Relaxed point defects in AgAuY2O4 (P-6m2)

Each is one defect in a periodic cell, named by the atoms that it adds and removes. Nearby atoms may have rearranged, and its site needn't be the most stable one. Unless it was free, the lattice is the bulk crystal's, which may come from another functional.

N in place of one O atom (Ag9Au9NO35Y18, charge +1, atomic moments summing to 1.6 μB), loosely relaxed in r2SCAN:
72
Lattice="10.5877 0 0 5.2938 9.1692 0 0 0 12.2328" pbc="T T T"
Ag 3.515 2.027 0.008
Ag 7.061 2.039 0.01
Ag 10.605 2.033 0.01
Ag 5.297 5.096 0.008
Ag 8.821 5.095 0.006
Ag 7.064 8.165 0.009
O 12.357 5.122 2.033
O 10.616 8.14 2.033
O 14.095 8.138 2.035
O 3.514 2.028 2.069
O 7.059 2.035 2.07
O 10.606 2.027 2.071
O 5.293 5.095 2.069
O 8.825 5.095 2.067
O 7.06 8.17 2.071
Y 12.353 3.138 2.984
Y 8.895 9.128 2.983
Y 15.813 9.128 2.987
Y 7.061 0.006 3.118
Y 5.299 3.059 3.106
Y 8.821 3.059 3.106
Y 3.536 6.112 3.116
Y 7.06 6.109 3.106
Y 10.585 6.111 3.113
O 5.277 1.004 4.089
O 8.844 1.004 4.09
O 3.509 4.068 4.088
O 7.061 4.077 4.103
O 10.612 4.071 4.085
O 12.354 7.132 4.091
O 5.292 7.156 4.089
O 8.832 7.155 4.084
N 1.768 1.019 4.292
Au 1.766 1.015 6.148
Au 5.299 1.008 6.114
Au 8.821 1.006 6.115
Au 3.525 4.083 6.113
Au 7.062 4.078 6.125
Au 10.596 4.085 6.111
Au 5.283 7.136 6.114
Au 8.837 7.135 6.11
Au 12.35 7.13 6.112
O 1.764 1.017 8.123
O 5.284 1.021 8.135
O 8.837 1.018 8.135
O 3.527 4.065 8.134
O 7.059 4.075 8.143
O 10.594 4.065 8.132
O 5.3 7.145 8.134
O 8.818 7.143 8.131
O 12.354 7.134 8.129
Y 7.059 0.004 9.123
Y 8.821 3.058 9.148
Y 3.533 6.111 9.12
Y 7.06 6.111 9.146
Y 10.585 6.111 9.118
Y 5.298 3.058 9.153
Y 12.353 3.075 9.177
Y 8.84 9.16 9.178
Y 15.866 9.161 9.187
O 3.525 2.035 10.186
O 7.06 2.032 10.183
O 10.593 2.038 10.188
O 5.29 5.099 10.182
O 8.829 5.098 10.18
O 12.353 5.102 10.165
O 10.595 8.146 10.166
O 14.11 8.145 10.169
O 7.06 8.154 10.188
Ag 12.356 5.109 12.212
Ag 10.601 8.145 12.212
Ag 14.105 8.143 12.215

N in place of one O atom (Ag9Au9NO35Y18, atomic moments summing to 0.8 μB), loosely relaxed in r2SCAN:
72
Lattice="10.5877 0 0 5.2938 9.1692 0 0 0 12.2328" pbc="T T T"
Ag 5.288 5.09 0.007
Ag 8.822 5.106 0.003
Ag 7.064 8.144 0.006
Ag 14.128 8.147 0
N 10.576 2.025 1.93
O 3.537 2.039 2.045
O 12.355 5.111 2.048
O 10.594 8.159 2.049
O 7.058 2.051 2.053
O 5.292 5.094 2.062
O 8.819 5.118 2.063
O 7.071 8.136 2.066
O 14.124 8.142 2.06
Y 3.537 0.004 3.09
Y 7.065 0.007 3.082
Y 1.772 3.07 3.069
Y 5.292 3.057 3.089
Y 8.804 3.095 3.112
Y 7.062 6.115 3.104
Y 10.592 6.127 3.089
Y 14.114 6.112 3.095
Y 5.31 9.126 3.127
O 1.768 1.034 4.077
O 5.303 1.022 4.092
O 8.841 1.034 4.065
O 3.505 4.061 4.089
O 7.045 4.082 4.107
O 10.598 4.082 4.081
O 5.294 7.1 4.114
O 8.832 7.141 4.101
O 12.356 7.145 4.095
Au 1.765 1.028 6.1
Au 5.301 1.018 6.114
Au 8.838 1.029 6.092
Au 3.509 4.066 6.109
Au 7.059 4.079 6.125
Au 10.594 4.083 6.103
Au 5.295 7.118 6.131
Au 8.83 7.138 6.122
Au 12.354 7.141 6.116
O 1.77 1.015 8.123
O 5.296 1.02 8.136
O 8.821 1.017 8.116
O 3.533 4.079 8.129
O 7.054 4.085 8.143
O 10.588 4.085 8.125
O 5.298 7.122 8.149
O 8.819 7.13 8.144
O 12.355 7.133 8.139
Y 3.529 0 9.137
Y 7.061 0.001 9.137
Y 1.766 3.058 9.115
Y 5.294 3.057 9.137
Y 8.822 3.059 9.117
Y 3.529 6.113 9.145
Y 10.588 6.115 9.139
Y 5.295 9.167 9.119
Y 7.061 6.114 9.161
O 10.587 2.039 10.137
O 3.525 2.041 10.166
O 7.064 2.041 10.169
O 5.29 5.09 10.184
O 8.829 5.087 10.178
O 12.351 5.088 10.169
O 7.056 8.159 10.179
O 10.589 8.153 10.173
O 14.121 8.155 10.174
Ag 3.536 2.04 12.221
Ag 10.572 2.026 12.184
Ag 7.063 2.051 12.227
Ag 12.356 5.107 12.224
Ag 10.588 8.156 12.227

N in place of one O atom (Ag19Au19NO75Y38, charge -1), loosely relaxed in r2SCAN:
152
Lattice="-3.5292 -6.1128 12.2328 -12.3523 -9.1692 0 1.7646 -15.282 0" pbc="T T T"
Ag -10.601 -22.403 0.007
Ag -5.288 -19.368 0.007
Ag -8.825 -19.347 0.005
Ag -10.59 -16.293 0.001
Ag -7.07 -16.285 0.008
Ag -3.526 -16.299 0.009
Ag -0.007 -16.306 0.005
Ag -8.827 -13.245 -0.001
Ag -5.284 -13.242 0.001
Ag -1.766 -13.237 0
Ag -10.587 -10.203 0.007
Ag -7.047 -10.193 0.004
Ag -3.522 -10.188 0.001
Ag -0.004 -10.183 0
Ag -8.805 -7.127 0.007
Ag -5.289 -7.129 0.001
Ag -1.766 -7.13 0.003
Ag -3.528 -4.081 0.002
Ag 0.004 -4.082 0
O -10.602 -22.403 2.055
O -5.286 -19.353 2.059
O -8.821 -19.33 2.053
O -10.587 -16.287 2.054
O -7.057 -16.287 2.06
O -3.539 -16.305 2.061
O -0.021 -16.313 2.054
O -12.351 -13.251 2.052
O -8.822 -13.249 2.052
O -5.282 -13.25 2.054
O -1.769 -13.24 2.052
O -10.586 -10.205 2.056
O -7.035 -10.199 2.052
O -3.517 -10.191 2.053
O -0.004 -10.182 2.052
O -8.804 -7.121 2.056
O -5.285 -7.126 2.054
O -1.764 -7.129 2.057
O -3.538 -4.081 2.056
Y -5.298 -21.398 3.095
Y -10.58 -18.339 3.075
Y -7.063 -18.34 3.078
Y -3.53 -18.339 3.1
Y -12.351 -15.278 3.095
Y -8.823 -15.276 3.097
Y -5.293 -15.279 3.1
Y -1.758 -15.284 3.077
Y -10.586 -12.218 3.093
Y -7.056 -12.219 3.074
Y -3.525 -12.226 3.094
Y 0.007 -12.227 3.091
Y -5.296 -9.172 3.075
Y -1.761 -9.168 3.094
Y -3.53 -6.112 3.097
Y -1.764 -3.05 3.076
Y -10.553 -24.431 3.16
Y -8.822 -21.432 3.158
Y -8.855 -9.149 3.159
N -8.822 -23.431 4.149
O -3.525 -20.375 4.102
O -10.611 -20.347 4.099
O -7.034 -20.348 4.101
O -12.35 -17.317 4.094
O -8.824 -17.315 4.097
O -5.296 -17.318 4.098
O -1.764 -17.32 4.098
O -10.588 -14.266 4.1
O -7.057 -14.258 4.097
O -3.526 -14.263 4.097
O -0.035 -14.254 4.1
O -12.363 -11.242 4.101
O -8.809 -11.241 4.1
O -5.289 -11.208 4.095
O -1.766 -11.203 4.096
O -3.528 -8.153 4.095
O -7.02 -8.145 4.102
O -1.765 -5.093 4.096
Au -12.376 -23.423 6.122
Au -8.822 -23.433 6.127
Au -10.601 -20.361 6.121
Au -7.043 -20.363 6.123
Au -3.527 -20.373 6.123
Au -12.353 -17.319 6.116
Au -8.823 -17.316 6.119
Au -5.294 -17.316 6.12
Au -1.765 -17.323 6.12
Au -10.588 -14.268 6.122
Au -7.06 -14.262 6.119
Au -3.528 -14.263 6.118
Au -12.357 -11.228 6.123
Au -8.814 -11.227 6.122
Au -5.285 -11.211 6.117
Au -1.768 -11.2 6.118
Au -3.529 -8.15 6.117
Au -7.032 -8.148 6.124
Au -1.764 -5.098 6.119
O -10.588 -26.489 8.15
O -12.353 -23.432 8.149
O -10.586 -20.375 8.148
O -7.057 -20.376 8.15
O -3.526 -20.374 8.147
O -12.352 -17.319 8.141
O -8.822 -17.319 8.143
O -5.291 -17.318 8.143
O -1.761 -17.319 8.144
O -14.115 -14.264 8.143
O -10.587 -14.266 8.146
O -7.058 -14.264 8.143
O -3.53 -14.262 8.142
O -8.821 -11.207 8.149
O -5.293 -11.206 8.141
O -1.767 -11.205 8.142
O -3.529 -8.147 8.142
O -8.822 -23.432 8.208
O -7.056 -8.149 8.15
Y -10.578 -24.445 9.149
Y -7.066 -24.446 9.146
Y -12.352 -21.393 9.144
Y -8.822 -21.404 9.148
Y -5.292 -21.394 9.15
Y -14.117 -18.336 9.142
Y -10.587 -18.338 9.146
Y -7.056 -18.338 9.144
Y -3.526 -18.336 9.146
Y -12.353 -15.282 9.149
Y -8.821 -15.283 9.147
Y -5.293 -15.281 9.144
Y -1.764 -15.28 9.147
Y -10.587 -12.226 9.147
Y -7.058 -12.226 9.145
Y -3.53 -12.225 9.144
Y -5.292 -9.168 9.146
Y -12.35 -27.51 9.151
Y -3.525 -6.111 9.151
O -12.358 -25.473 10.181
O -8.822 -25.487 10.189
O -14.12 -22.411 10.179
O -10.603 -22.403 10.19
O -7.044 -22.406 10.191
O -12.355 -19.353 10.177
O -5.29 -19.352 10.179
O -1.765 -19.357 10.183
O -8.821 -19.348 10.181
O -14.116 -16.302 10.181
O -10.587 -16.299 10.18
O -7.056 -16.299 10.18
O -3.53 -16.299 10.179
O -12.352 -13.248 10.182
O -8.82 -13.248 10.179
O -5.292 -13.245 10.181
O -7.051 -10.192 10.181
O -3.526 -10.189 10.178
O -5.288 -7.131 10.181
